Relaxed structures from a DFT study of these cases:
- an O vacancy near the interface of amorphous SiO2 on amorphous InGaZnO4 (model 2)
- an O vacancy with added H near the interface of amorphous SiO2 on amorphous InGaZnO4 (model 2)

They can include metastable forms and reference structures, such as a clean host or a free molecule. Learned potentials proposed many of the starting structures, and made any amorphous part.

A periodic cell (Ga20HIn20O149Si35Zn20, charge +3), relaxed in r2SCAN:
245
Lattice="11 0 0 0 11 0 0 0 26.7144" pbc="T T T"
O 4.706 3.098 0.018
O 1.288 6.989 0.068
O 3.552 9.141 0.113
In 10.941 9.153 0.091
Zn 8.956 1.184 0.216
O 6.948 1.408 0.228
Zn 10.699 3.462 0.528
O 7.185 3.917 0.571
O 6.657 6.854 0.689
Zn 5.843 0.05 0.909
O 6.832 9.435 0.875
Ga 2.522 10.575 1.076
O 9.691 10.625 1.051
Zn 2.764 7.683 1.224
O 9.852 7.939 1.415
Zn 2.356 2.608 1.647
Zn 10.984 6.375 1.64
O 3.965 6.308 1.724
O 4.194 0.099 1.78
O 9.543 2.446 1.783
O 1.495 9.186 1.799
O 1.007 4.169 1.871
O 9.118 5.418 1.989
O 1.572 0.913 2.119
In 8.502 9.29 2.292
Zn 10.518 0.798 2.463
In 7.946 3.519 2.594
In 5.767 6.674 2.577
O 1.332 6.778 3.022
O 3.374 3.341 3.075
In 2.841 5.339 3.199
O 7.474 7.705 3.413
Ga 4.533 10.236 3.417
O 6.652 2.132 3.485
O 6.859 5.142 3.639
Ga 1.556 8.542 3.611
O 8.916 10.911 3.626
In 0.215 3.634 3.697
Ga 8.671 6.153 3.708
O 3.502 8.726 3.692
O 6.346 10.228 3.668
Zn 4.792 2.388 3.891
Zn 1.889 0.777 4.138
O 0.183 1.696 4.32
O 9.327 4.182 4.302
O 3.818 0.628 4.426
Ga 7.339 0.693 4.443
O 4.455 6.225 4.455
O 0.905 10.005 4.591
O 9.831 6.96 4.83
Zn 6.866 8.712 5.044
O 1.601 4.659 5.106
Zn 10.068 0.162 5.199
Ga 5.838 5.146 5.278
Ga 3.72 7.705 5.45
O 4.719 3.594 5.623
O 1.808 7.793 5.572
O 8.599 1.424 5.851
O 5.032 9.014 5.913
O 6.169 0.819 6.112
Ga 2.864 3.645 6.09
In 0.265 6.353 6.137
O 8.237 9.571 6.103
In 9.219 3.364 6.224
O 6.614 6.669 6.195
In 4.243 0.061 6.42
O 2.499 1.833 6.372
O 7.186 4.158 6.392
Ga 1.095 9.475 6.433
Zn 6.169 2.606 6.867
O 0.021 10.984 6.913
O 3.961 6.786 7.128
Zn 7.764 0.305 7.29
O 9.535 5.263 7.3
O 2.684 9.928 7.283
Ga 0.926 1.5 7.353
O 10.949 3.056 7.376
Ga 7.702 5.735 7.371
O 10.867 8.326 7.45
Zn 5.591 7.815 7.474
Ga 9.037 8.752 7.496
O 3.026 4.138 7.862
O 1.099 6.115 8.191
Ga 2.967 5.964 8.376
O 8.142 7.363 8.379
O 4.498 0.779 8.484
O 7.173 2.096 8.605
Zn 3.347 2.399 8.677
Zn 10.992 4.538 8.687
O 8.406 10.092 8.714
O 5.442 8.88 9.009
O 1.7 1.451 9.059
O 7.011 5.155 9.13
Ga 0.649 7.849 9.223
In 3.538 9.786 9.166
O 2.576 7.805 9.642
O 9.9 1.63 9.696
Ga 8.478 2.785 9.808
Ga 8.701 6.191 9.832
Zn 9.88 10.665 9.885
O 0.509 9.615 9.967
In 5.733 1.355 10.107
O 3.887 5.617 10.059
O 9.417 4.421 10.188
Ga 5.565 4.708 10.161
O 10.314 7.096 10.229
In 7.135 9.034 10.172
Ga 0.573 2.113 10.318
O 4.488 3.121 10.263
O 1.091 3.923 10.57
O 3.436 10.734 11.002
O 7.857 7.222 11.136
Ga 2.892 4.211 11.227
O 7.501 2.218 11.282
Ga 3.5 7.214 11.27
O 6.165 10.657 11.264
O 8.81 9.845 11.419
In 1.503 10.231 11.685
O 0.546 1.121 11.836
Zn 10.629 4.725 11.928
O 5.996 4.844 11.934
O 5.186 7.878 11.859
In 9.65 8.051 12.234
O 2.772 5.807 12.338
O 2.675 8.511 12.413
In 7.723 0.407 12.491
In 4.485 9.795 12.58
In 6.657 6.626 12.732
O 2.755 3.247 12.791
O 10.752 6.378 12.84
Zn 6.953 3.421 12.857
Zn 1.364 7.277 13.276
O 0.281 9.171 13.315
O 6.285 1.754 13.503
O 10.465 3.393 13.534
In 1.173 2.013 13.597
O 2.081 0.035 13.748
O 8.152 7.683 13.812
O 8.107 4.563 13.913
In 2.746 4.794 14.235
O 8.582 10.854 14.17
O 5.351 10.483 14.252
Si 1.045 10.037 14.505
Si 9.343 3.823 14.694
O 5.823 6.095 14.681
Si 5.574 0.997 14.758
H 6.531 5.45 14.912
O 4.152 1.715 15.119
O 2.047 6.543 15.07
O 10.99 0.023 15.232
O 1.885 3.102 15.257
Si 8.251 7.892 15.433
O 4.168 7.999 15.424
O 8.692 2.533 15.458
Si 9.436 10.541 15.459
O 1.76 9.073 15.564
O 9.422 8.942 15.75
O 10.093 4.663 15.889
Si 5.514 7.267 15.89
O 6.732 8.296 15.918
Si 3.235 2.633 16.04
Si 2.635 7.788 15.961
O 6.489 1.167 16.081
O 3.994 4.142 16.145
O 8.514 6.575 16.301
Si 7.974 1.584 16.577
O 8.885 0.271 16.769
Si 9.477 5.557 17.108
O 5.247 6.325 17.158
O 2.84 1.971 17.407
Si 4.796 4.798 17.461
O 2.652 7.602 17.541
O 6.098 3.922 17.702
O 7.93 2.206 18.055
O 8.549 4.734 18.125
O 10.545 6.313 18.054
O 0.589 0.839 18.356
Si 7.457 3.647 18.564
Si 1.876 1.803 18.69
O 3.781 4.731 18.681
Si 2.615 7.94 19.137
O 1.34 3.23 19.203
O 9.822 9.789 19.271
O 3.026 9.469 19.429
Si 10.783 0.079 19.56
Si 10.855 6.603 19.641
O 1.153 7.559 19.668
O 2.869 1.106 19.757
O 3.667 7.018 19.921
O 7.214 3.684 20.14
Si 3.81 5.438 20.158
O 9.871 1.151 20.382
O 0.097 5.189 20.411
O 9.714 7.45 20.425
Si 2.564 10.665 20.43
Si 1.212 4.026 20.612
Si 9.285 8.999 20.625
O 0.967 10.564 20.557
O 5.227 5.242 20.839
O 2.611 4.761 20.985
O 7.7 9.029 21.004
Si 6.461 4.383 21.39
Si 9.368 0.594 21.829
O 0.937 2.909 21.755
O 9.834 9.99 21.853
O 3.226 10.649 21.875
O 7.751 0.515 21.966
O 7.43 5.404 22.144
O 5.859 3.212 22.319
O 5.632 9.842 22.32
Si 7.224 9.982 22.256
O 10.018 1.545 22.961
Si 4.378 10.598 22.981
Si 0.449 2.287 23.157
O 9.66 4.957 23.375
Si 8.284 5.83 23.438
O 8.847 7.358 23.35
O 4.893 1.04 23.489
Si 5.304 2.58 23.666
O 7.82 9.665 23.746
O 1.365 1.211 23.995
O 3.938 3.316 24.214
O 0.514 3.483 24.244
O 3.775 9.812 24.254
O 0.942 6.021 24.367
Si 8.875 8.607 24.379
Si 10.789 4.89 24.493
O 6.437 2.783 24.822
O 7.503 5.551 24.801
O 10.292 9.153 24.866
O 3.196 7.3 24.965
Si 3.993 8.662 25.345
O 5.586 8.366 25.424
Si 2.048 6.301 25.508
Si 1.151 1.245 25.61
Si 3.44 3.456 25.731
O 8.18 8.055 25.788
O 2.742 4.883 25.985
O 10.198 4.912 26.039
O 10.724 1.801 26.148
O 2.338 2.306 26.257
O 1.464 10.791 26.255
Si 6.317 2.848 26.43
Si 6.743 8.213 26.513
In 8.278 5.681 26.681

A periodic cell (Ga20HIn20O149Si35Zn20, charge +3), relaxed in r2SCAN:
245
Lattice="11 0 0 0 11 0 0 0 26.7144" pbc="T T T"
In 10.942 9.107 0.006
In 8.384 5.737 0.076
O 1.365 6.926 0.1
Zn 9.009 1.154 0.179
O 7.014 1.429 0.177
Zn 10.771 3.424 0.567
O 7.241 3.931 0.594
O 6.683 6.882 0.682
Zn 5.877 0.097 0.837
O 6.787 9.43 0.85
Ga 2.554 10.53 0.997
O 9.706 10.556 1.003
Zn 2.918 7.713 1.077
O 9.845 7.836 1.283
Zn 2.438 2.518 1.637
O 4.232 0.039 1.725
O 3.997 6.33 1.721
Zn 0.056 6.352 1.666
O 9.61 2.383 1.787
O 1.586 9.088 1.751
O 1.088 4.103 1.944
O 1.61 0.832 2.055
O 9.215 5.369 2.085
In 8.491 9.211 2.219
Zn 10.537 0.701 2.436
In 8 3.439 2.592
In 5.831 6.628 2.58
O 3.585 3.317 2.891
In 2.885 5.255 3.111
O 1.231 6.68 3.25
O 6.715 2.019 3.432
O 7.587 7.617 3.441
Ga 4.605 10.198 3.36
O 6.92 5.078 3.626
Ga 1.678 8.503 3.564
O 3.601 8.671 3.638
O 6.406 10.121 3.637
O 8.962 10.789 3.582
In 0.255 3.483 3.74
Ga 8.704 6.013 3.825
Zn 4.859 2.322 3.853
Zn 1.938 0.617 4.04
O 0.263 1.537 4.267
O 9.365 4.008 4.339
O 3.845 0.559 4.397
Ga 7.389 0.589 4.409
O 4.539 6.174 4.426
O 0.928 9.903 4.549
O 1.848 4.525 5.004
Zn 6.939 8.62 5.062
Zn 10.105 0.022 5.159
O 9.697 6.593 5.244
Ga 5.92 5.102 5.274
Ga 3.84 7.664 5.418
O 1.948 7.825 5.546
O 4.824 3.517 5.556
In 0.626 6.229 5.713
O 8.64 1.252 5.823
O 5.131 8.935 5.91
O 6.221 0.707 6.049
O 8.34 9.409 6.119
Ga 3.053 3.61 6.161
In 9.172 3.18 6.283
O 7.232 4.078 6.297
O 6.666 6.553 6.302
Ga 1.143 9.448 6.445
In 4.308 10.959 6.398
O 2.692 1.825 6.53
Zn 6.226 2.499 6.811
O 0.099 10.989 6.835
O 0.151 3.139 6.928
O 3.942 6.771 7.118
Ga 0.962 1.519 7.246
Zn 7.789 0.139 7.278
O 2.728 9.887 7.28
Zn 5.627 7.683 7.524
O 10.95 8.384 7.536
Ga 9.076 8.537 7.52
Ga 7.575 5.468 7.604
O 1.033 5.899 7.773
O 3.399 4.18 7.916
O 9.036 4.279 8.2
Ga 2.753 6.173 8.317
O 8.423 7.001 8.393
O 4.586 0.579 8.456
O 7.197 2.035 8.498
Zn 0.023 4.417 8.465
Zn 3.311 2.086 8.705
O 8.39 9.902 8.727
O 1.539 1.542 9.012
O 6.406 5.158 9.001
O 5.465 8.796 9.006
Ga 4.818 4.447 9.234
In 3.595 9.765 9.182
Ga 0.558 8.218 9.331
O 2.434 7.828 9.541
O 9.778 1.786 9.615
Ga 8.413 3.075 9.728
Zn 9.738 10.814 9.894
In 5.893 1.319 10.011
O 3.501 5.587 10.035
O 0.477 9.933 9.973
O 4.505 2.869 10.09
Ga 8.929 6.324 10.088
Ga 0.436 2.181 10.321
O 0.762 4.04 10.27
In 7.069 9.028 10.29
O 10.441 7.305 10.404
O 8.927 4.633 10.804
O 3.361 10.757 10.99
Ga 2.296 4.557 11.129
O 7.438 2.304 11.242
Ga 3.361 7.261 11.273
O 7.815 7.288 11.272
O 6.136 10.673 11.293
O 8.772 9.954 11.455
H 3.433 2.565 11.616
O 5.081 7.882 11.727
In 1.427 10.358 11.767
O 0.424 1.237 11.86
O 2.646 2.984 12.006
O 2.546 5.891 12.38
O 2.572 8.564 12.392
In 7.721 0.527 12.518
In 9.513 8.256 12.535
In 4.443 9.791 12.54
Zn 9.803 4.89 12.56
O 5.393 4.849 12.768
In 6.483 6.626 12.848
Zn 6.76 3.492 12.878
O 10.58 6.549 13.048
O 0.234 9.319 13.354
In 1.238 2.2 13.547
Zn 1.289 7.243 13.463
O 6.315 1.756 13.577
O 1.952 0.208 13.838
O 10.47 3.28 13.768
O 8.254 4.439 13.845
O 8.032 7.57 13.973
In 3.754 5.343 14.128
O 5.256 10.491 14.223
O 8.438 10.689 14.183
O 2.389 3.62 14.63
O 5.243 6.841 14.553
Si 0.918 10.188 14.591
Si 5.516 0.98 14.774
Si 9.318 3.703 14.877
O 2.403 6.804 15.046
O 4.118 1.754 15.078
O 10.798 0.099 15.301
Si 9.294 10.488 15.508
O 8.554 2.495 15.623
Si 8.191 7.828 15.591
O 1.593 9.212 15.655
Si 3.291 2.919 15.792
O 9.403 8.883 15.775
O 10.059 4.623 16.002
Si 5.359 7.634 15.977
O 4.272 4.223 16.113
Si 2.595 8.034 16.114
O 6.759 8.405 16.101
O 4.103 8.632 16.066
O 6.345 1.12 16.155
O 8.488 6.545 16.509
Si 7.814 1.513 16.7
O 8.689 0.172 16.825
O 2.403 2.359 16.986
O 5.186 6.489 17.116
Si 9.521 5.537 17.244
Si 4.944 4.944 17.451
O 2.327 7.62 17.636
O 6.309 4.197 17.75
O 10.612 6.338 18.134
O 0.492 0.954 18.214
O 7.769 2.148 18.17
O 8.788 4.594 18.319
Si 1.794 1.934 18.424
O 3.901 4.73 18.645
Si 7.534 3.66 18.661
O 1.312 3.271 19.178
Si 2.56 7.962 19.203
O 9.942 9.829 19.235
O 2.936 1.135 19.267
Si 10.802 0.199 19.484
O 3.018 9.486 19.457
Si 10.88 6.619 19.729
O 3.696 7.033 19.859
O 1.168 7.574 19.909
Si 3.852 5.455 20.108
O 7.247 3.696 20.23
Si 2.639 10.851 20.237
O 9.84 1.217 20.318
O 9.702 7.487 20.435
O 0.095 5.194 20.496
O 1.048 10.851 20.482
Si 1.236 4.043 20.596
Si 9.348 9.059 20.571
O 2.642 4.778 20.919
O 5.238 5.272 20.867
O 7.753 9.123 20.905
Si 6.43 4.372 21.439
O 3.367 0.01 21.667
O 1.023 2.913 21.746
Si 9.398 0.647 21.777
O 9.893 10.053 21.8
O 7.784 0.575 21.943
O 5.654 9.905 22.175
Si 7.248 10.037 22.164
O 5.791 3.155 22.288
O 7.354 5.349 22.299
Si 4.403 10.654 22.842
O 10.061 1.579 22.917
Si 0.501 2.29 23.128
O 8.824 7.337 23.349
O 9.639 4.928 23.45
Si 8.272 5.815 23.524
O 4.964 0.978 23.599
Si 5.325 2.546 23.674
O 7.82 9.672 23.653
O 1.396 1.198 23.973
O 3.741 9.699 23.983
O 3.945 3.263 24.208
O 0.549 3.469 24.24
Si 8.86 8.625 24.321
O 0.939 6.002 24.393
Si 10.802 4.855 24.528
O 6.479 2.843 24.795
O 10.297 9.152 24.787
O 7.558 5.6 24.936
O 3.212 7.25 24.928
Si 3.994 8.654 25.175
O 5.585 8.363 25.344
Si 2.079 6.249 25.502
Si 1.171 1.22 25.581
Si 3.475 3.41 25.727
O 8.171 8.155 25.757
O 2.773 4.835 25.982
O 10.758 1.789 26.138
O 10.259 4.875 26.097
O 1.444 10.749 26.211
O 2.381 2.248 26.252
Si 6.381 2.886 26.407
Si 6.725 8.223 26.46
O 3.555 9.189 26.647
O 4.761 3.08 26.711

A periodic cell (Ga20HIn20O149Si35Zn20, charge +3), relaxed in HSE06:
245
Lattice="11 0 0 0 11 0 0 0 26.7144" pbc="T T T"
In 8.337 5.617 0.016
In 10.934 9.153 0.021
Zn 8.995 1.158 0.149
O 1.401 6.885 0.099
O 6.986 1.369 0.153
Zn 10.775 3.42 0.572
O 7.225 3.864 0.586
O 6.709 6.82 0.663
Zn 5.872 0.005 0.792
O 6.816 9.361 0.858
Zn 2.941 7.714 1.045
Ga 2.573 10.529 0.985
O 9.693 10.58 0.999
O 9.937 7.923 1.379
Zn 2.447 2.534 1.637
O 4.249 0.004 1.724
O 9.569 2.378 1.741
Zn 0.07 6.371 1.653
O 4.032 6.361 1.742
O 1.632 9.087 1.741
O 1.636 0.836 2.035
O 1.08 4.076 1.959
O 9.204 5.385 2.034
In 8.518 9.223 2.234
Zn 10.534 0.738 2.412
In 8.012 3.434 2.601
In 5.866 6.625 2.572
O 3.598 3.344 2.887
In 2.924 5.275 3.114
O 1.279 6.677 3.236
O 7.59 7.625 3.431
Ga 4.611 10.206 3.374
O 6.725 2.041 3.456
O 6.942 5.087 3.621
Ga 1.697 8.503 3.551
O 8.957 10.796 3.588
O 3.608 8.687 3.669
O 6.406 10.133 3.655
In 0.299 3.503 3.781
Ga 8.722 6.026 3.776
Zn 4.861 2.34 3.863
Zn 1.94 0.591 4.008
O 0.276 1.546 4.224
O 9.388 3.993 4.31
O 3.848 0.566 4.408
Ga 7.391 0.599 4.412
O 4.56 6.187 4.432
O 0.941 9.894 4.538
O 1.867 4.537 5.007
Zn 10.122 0.056 5.142
Zn 6.946 8.63 5.063
O 9.744 6.577 5.175
Ga 5.941 5.116 5.273
Ga 3.848 7.676 5.422
O 4.838 3.541 5.56
O 1.951 7.833 5.55
In 0.648 6.241 5.7
O 8.639 1.261 5.829
O 5.138 8.94 5.926
O 6.223 0.714 6.058
O 8.332 9.396 6.15
Ga 3.076 3.635 6.17
In 9.166 3.193 6.262
O 7.247 4.083 6.293
O 6.666 6.545 6.324
Ga 1.154 9.456 6.441
In 4.32 10.957 6.402
O 2.705 1.859 6.546
O 0.129 0.009 6.803
Zn 6.247 2.504 6.818
O 0.134 3.147 6.897
O 3.925 6.804 7.13
Ga 0.968 1.543 7.228
Zn 7.793 0.124 7.267
O 2.738 9.901 7.284
Zn 5.62 7.685 7.535
Ga 7.569 5.458 7.623
O 10.951 8.418 7.558
Ga 9.076 8.541 7.552
O 1.032 5.903 7.747
O 3.402 4.216 7.915
O 9.029 4.272 8.198
Ga 2.739 6.189 8.317
Zn 0.012 4.43 8.444
O 8.421 6.996 8.402
O 4.592 0.574 8.461
O 7.183 2.058 8.524
Zn 3.307 2.072 8.697
O 8.384 9.907 8.746
O 1.519 1.576 8.994
O 6.386 5.145 9
O 5.462 8.789 9.033
Ga 4.792 4.46 9.246
In 3.607 9.765 9.179
Ga 0.543 8.253 9.353
O 2.413 7.845 9.555
O 9.761 1.802 9.653
Ga 8.4 3.09 9.746
Zn 9.715 10.832 9.927
In 5.885 1.343 10.017
O 3.476 5.604 10.037
O 0.451 9.957 10.006
O 4.484 2.871 10.084
Ga 8.906 6.352 10.112
Ga 0.429 2.201 10.312
O 0.754 4.055 10.255
In 7.061 9.059 10.3
O 10.413 7.337 10.404
O 8.906 4.658 10.811
O 3.339 10.738 10.982
Ga 2.267 4.589 11.128
O 7.419 2.309 11.261
Ga 3.321 7.29 11.287
O 7.777 7.319 11.284
O 6.115 10.694 11.291
O 8.736 9.972 11.481
H 3.421 2.62 11.593
O 5.035 7.901 11.758
In 1.413 10.377 11.781
O 0.465 1.271 11.852
O 2.655 3.039 12.019
O 2.524 5.915 12.382
O 2.54 8.592 12.403
In 7.681 0.539 12.536
In 4.417 9.81 12.536
Zn 9.761 4.908 12.594
In 9.475 8.284 12.562
O 5.382 4.878 12.799
Zn 6.737 3.507 12.911
In 6.434 6.665 12.859
O 10.543 6.581 13.039
O 0.203 9.347 13.358
In 1.243 2.225 13.542
Zn 1.255 7.262 13.472
O 6.292 1.764 13.595
O 10.475 3.281 13.789
O 1.908 0.235 13.856
O 8.253 4.41 13.873
O 7.995 7.565 13.985
In 3.728 5.356 14.135
O 5.208 10.515 14.218
O 8.419 10.694 14.186
O 2.382 3.63 14.634
O 5.221 6.831 14.587
Si 0.885 10.203 14.601
Si 5.489 0.991 14.786
Si 9.317 3.676 14.895
O 2.385 6.817 15.041
O 4.108 1.781 15.101
O 10.764 0.085 15.332
Si 9.261 10.478 15.516
O 8.558 2.461 15.631
Si 8.166 7.814 15.602
O 1.584 9.22 15.642
Si 3.269 2.936 15.808
O 9.371 8.875 15.769
O 10.044 4.597 16.026
Si 5.335 7.627 16.005
O 4.215 4.253 16.147
Si 2.576 8.043 16.109
O 6.74 8.383 16.128
O 4.086 8.632 16.081
O 6.326 1.115 16.16
O 8.491 6.535 16.51
Si 7.794 1.498 16.705
O 8.647 0.147 16.835
O 2.381 2.36 16.989
O 5.151 6.496 17.153
Si 9.512 5.526 17.254
Si 4.956 4.941 17.458
O 6.349 4.203 17.616
O 2.294 7.619 17.623
O 10.608 6.323 18.136
O 0.496 0.947 18.225
O 7.752 2.15 18.167
O 8.778 4.597 18.339
Si 1.798 1.921 18.43
Si 7.505 3.671 18.616
O 4.02 4.678 18.725
O 1.333 3.256 19.191
Si 2.552 7.945 19.186
O 9.963 9.817 19.235
O 2.946 1.112 19.252
O 3.011 9.467 19.436
Si 10.816 0.186 19.492
Si 10.883 6.6 19.727
O 3.696 7.019 19.823
O 1.176 7.544 19.907
Si 3.866 5.46 20.148
O 7.109 3.736 20.153
Si 2.652 10.83 20.22
O 9.848 1.197 20.322
O 9.716 7.477 20.432
O 0.091 5.175 20.488
O 1.065 10.843 20.481
Si 1.238 4.036 20.6
Si 9.368 9.047 20.565
O 2.63 4.79 20.919
O 7.777 9.11 20.895
O 5.193 5.335 21.015
Si 6.413 4.393 21.439
O 3.394 10.971 21.641
Si 9.415 0.626 21.779
O 1.03 2.911 21.75
O 9.911 10.036 21.795
O 7.806 0.547 21.957
O 7.428 5.331 22.232
O 5.685 9.878 22.158
Si 7.277 10.009 22.162
O 5.83 3.154 22.292
Si 4.432 10.625 22.814
O 10.075 1.565 22.912
Si 0.51 2.279 23.126
O 8.862 7.313 23.344
O 9.669 4.912 23.437
Si 8.303 5.794 23.485
O 4.982 0.958 23.556
Si 5.341 2.521 23.655
O 7.84 9.631 23.65
O 1.399 1.186 23.968
O 3.786 9.668 23.958
O 3.959 3.227 24.187
O 0.561 3.452 24.241
Si 8.882 8.591 24.323
O 0.96 5.98 24.394
Si 10.819 4.84 24.523
O 6.48 2.801 24.791
O 10.305 9.131 24.806
O 7.551 5.563 24.871
O 3.231 7.236 24.921
Si 4.025 8.633 25.158
O 5.61 8.328 25.353
Si 2.105 6.229 25.494
Si 1.175 1.22 25.575
Si 3.485 3.385 25.701
O 8.2 8.1 25.755
O 2.812 4.82 25.955
O 10.766 1.785 26.13
O 10.253 4.86 26.079
O 2.381 2.245 26.236
O 1.448 10.751 26.21
Si 6.364 2.824 26.399
Si 6.757 8.167 26.457
O 3.581 9.196 26.614
O 4.753 3.04 26.694

A periodic cell (Ga20HIn20O149Si35Zn20, charge +1), relaxed in HSE06:
245
Lattice="11 0 0 0 11 0 0 0 26.7144" pbc="T T T"
In 8.344 5.672 0.042
O 6.952 1.392 0.129
In -0.001 9.031 0.066
O 3.54 9.053 0.124
Zn 9.01 1.135 0.195
O 7.229 3.883 0.534
Zn 10.71 3.497 0.611
O 6.735 6.857 0.737
Zn 5.869 0.078 0.908
O 6.816 9.421 0.912
O 9.746 10.544 0.98
Ga 2.553 10.517 1.087
Zn 2.691 7.564 1.219
O 9.798 7.853 1.352
Zn 2.344 2.581 1.702
O 3.992 6.266 1.724
O 4.232 0.019 1.796
O 9.506 2.381 1.755
O 1.48 9.169 1.811
O 0.986 4.076 2.022
O 1.63 0.86 2.126
O 9.062 5.323 2.059
Zn 10.744 6.515 2.306
In 8.521 9.228 2.259
Zn 10.556 0.745 2.414
In 7.913 3.425 2.591
In 5.761 6.661 2.592
O 3.492 3.338 2.993
O 1.511 6.821 2.954
In 2.881 5.271 3.209
O 6.612 2.032 3.403
O 7.482 7.645 3.46
Ga 4.561 10.271 3.475
O 8.941 10.808 3.541
O 6.78 5.078 3.648
Ga 1.642 8.58 3.631
O 3.536 8.769 3.749
In 0.112 3.618 3.829
Ga 8.517 5.989 3.796
O 6.355 10.194 3.776
Zn 4.807 2.407 4.013
Zn 1.919 0.783 4.173
O 0.198 1.646 4.248
Ga 7.372 0.662 4.403
O 9.181 4.043 4.381
O 4.459 6.271 4.438
O 10.091 6.694 4.418
O 3.84 0.632 4.497
O 0.923 9.998 4.614
Zn 10.113 0.124 5.138
O 1.564 4.642 5.115
Zn 6.878 8.692 5.116
Ga 5.763 5.157 5.323
Ga 3.724 7.729 5.47
O 8.621 1.329 5.643
O 4.596 3.668 5.604
O 1.79 7.783 5.559
O 5.029 9.023 5.999
In 0.271 6.339 6.097
O 8.29 9.555 6.14
O 6.154 0.939 6.246
Ga 2.806 3.646 6.17
O 6.648 6.723 6.161
O 2.449 1.83 6.399
In 9.039 3.227 6.38
O 7.078 4.226 6.399
In 4.267 0.094 6.521
Ga 1.098 9.483 6.463
O 0.021 10.989 6.921
O 9.565 5.306 7.108
O 3.954 6.71 7.063
Zn 6.161 2.676 7.183
Zn 7.849 0.362 7.267
Ga 7.753 5.781 7.323
O 2.688 9.876 7.294
Ga 0.918 1.492 7.427
O 10.88 3.002 7.397
Zn 5.562 7.757 7.502
O 10.87 8.34 7.468
Ga 9.05 8.816 7.592
O 2.832 4.161 7.93
O 8.057 2.258 8.118
O 1.05 6.114 8.184
Ga 2.958 5.991 8.392
O 8.205 7.378 8.381
O 4.403 0.577 8.613
Zn 10.938 4.535 8.577
O 8.376 10.1 8.805
Zn 3.317 2.515 8.873
O 5.398 3.023 8.92
O 1.648 1.475 9.133
O 7.182 5.221 9.08
O 5.412 8.674 9.124
Ga 0.641 7.811 9.234
In 3.557 9.675 9.183
O 2.561 7.71 9.583
Ga 8.601 2.697 9.786
Ga 5.613 4.596 9.802
O 4.209 5.767 9.842
Ga 8.691 6.168 9.837
Zn 9.822 10.571 10.042
O 9.493 4.386 10.131
O 0.48 9.552 10.093
O 9.932 1.503 10.22
O 10.292 7.081 10.249
In 7.068 8.97 10.271
In 5.282 1.324 10.373
Ga 0.655 1.999 10.555
O 3.843 2.765 10.859
O 1.058 3.79 10.907
O 7.327 2.198 11.083
O 3.487 10.551 11.074
Ga 3.696 7.068 11.174
O 7.841 7.092 11.218
O 6.11 10.64 11.266
H 6.006 4.665 11.549
O 8.701 9.725 11.546
Ga 2.739 3.878 11.712
In 1.567 10.128 11.756
Zn 10.597 4.712 11.88
O 5.289 7.835 11.97
O 0.923 1.117 12.136
In 9.673 7.967 12.231
O 3.115 5.627 12.277
O 2.697 8.245 12.292
In 7.574 0.4 12.461
Zn 6.891 3.431 12.569
O 10.781 6.326 12.833
In 4.363 9.64 12.786
In 6.727 6.55 12.891
Zn 1.428 7.115 13.241
O 0.312 9.058 13.328
O 6.139 1.936 13.463
O 2.545 3.424 13.478
O 7.976 4.79 13.46
O 10.257 3.525 13.595
O 8.972 0.744 13.812
O 2.451 10.469 13.802
In 0.871 2.162 13.904
O 8.234 7.629 13.885
O 5.633 10.557 14.11
In 3.398 5.085 14.327
O 5.286 6.176 14.426
Si 9.089 4.17 14.541
Si 1.137 9.876 14.499
Si 5.595 1.06 14.727
O 0.151 0.089 14.974
Si 9.51 0.043 15.132
O 2.138 6.539 15.101
O 4.135 1.556 15.223
O 8.206 3.107 15.376
Si 8.175 8.168 15.411
O 8.908 9.585 15.389
O 4.03 8.225 15.583
O 1.604 2.463 15.739
O 9.734 5.114 15.703
Si 5.29 7.215 15.716
O 6.59 8.13 15.78
O 1.449 8.957 15.781
O 6.593 1.188 16.008
Si 3.128 2.407 16.141
Si 2.525 7.799 16.071
O 3.828 3.991 16.175
O 9.205 0.915 16.439
Si 7.959 1.932 16.456
O 8.875 7.331 16.576
O 5.06 6.214 16.958
Si 9.346 5.882 17.088
Si 4.611 4.743 17.449
O 2.584 7.532 17.637
O 3.154 1.932 17.665
O 5.878 3.888 17.859
O 8.157 5.127 17.876
O 7.965 2.485 17.964
O 10.529 6.124 18.155
O 0.752 0.77 18.419
Si 7.364 3.871 18.507
O 3.608 4.848 18.674
Si 2.019 1.756 18.799
Si 2.574 7.915 19.212
O 1.409 3.172 19.268
O 9.88 9.765 19.252
O 2.988 9.448 19.465
Si 10.862 0.04 19.575
Si 10.845 6.527 19.706
O 1.116 7.512 19.739
O 2.904 1.067 19.967
O 3.629 7.041 20.044
O 7.35 3.889 20.109
Si 3.778 5.451 20.18
O 9.925 1.121 20.352
O 9.687 7.415 20.419
O 0.123 5.133 20.496
Si 2.566 10.598 20.535
Si 9.296 8.979 20.593
O 0.97 10.506 20.64
Si 1.253 3.978 20.664
O 5.24 5.232 20.743
O 7.707 9.039 20.951
O 2.639 4.729 21.052
Si 6.489 4.449 21.367
Si 9.397 0.575 21.793
O 0.973 2.855 21.787
O 9.826 9.965 21.824
O 7.78 0.52 21.895
O 3.209 10.467 21.978
O 5.889 3.24 22.246
O 7.354 5.476 22.223
Si 7.258 9.993 22.216
O 5.668 9.862 22.302
O 10.039 1.499 22.942
Si 4.425 10.595 23.007
Si 0.454 2.255 23.184
O 4.888 1.093 23.364
O 9.615 4.976 23.401
O 8.825 7.386 23.365
Si 8.259 5.868 23.499
Si 5.317 2.618 23.601
O 7.856 9.706 23.705
O 1.382 1.214 24.026
O 3.962 3.351 24.166
O 0.462 3.472 24.228
O 0.935 5.995 24.291
Si 8.881 8.643 24.383
O 3.934 9.899 24.365
Si 10.771 4.886 24.498
O 6.459 2.796 24.747
O 3.216 7.347 24.79
O 7.525 5.611 24.883
O 10.312 9.149 24.85
Si 2.063 6.37 25.385
Si 4.019 8.642 25.36
O 5.593 8.281 25.466
Si 1.209 1.269 25.649
Si 3.468 3.518 25.691
O 8.178 8.144 25.788
O 2.779 4.961 25.896
O 10.213 4.896 26.041
O 10.791 1.823 26.191
O 2.375 2.375 26.24
O 1.545 10.813 26.256
Si 6.35 2.855 26.364
Si 6.761 8.201 26.544
O 1.323 7.138 26.598
O 4.752 3.154 26.654
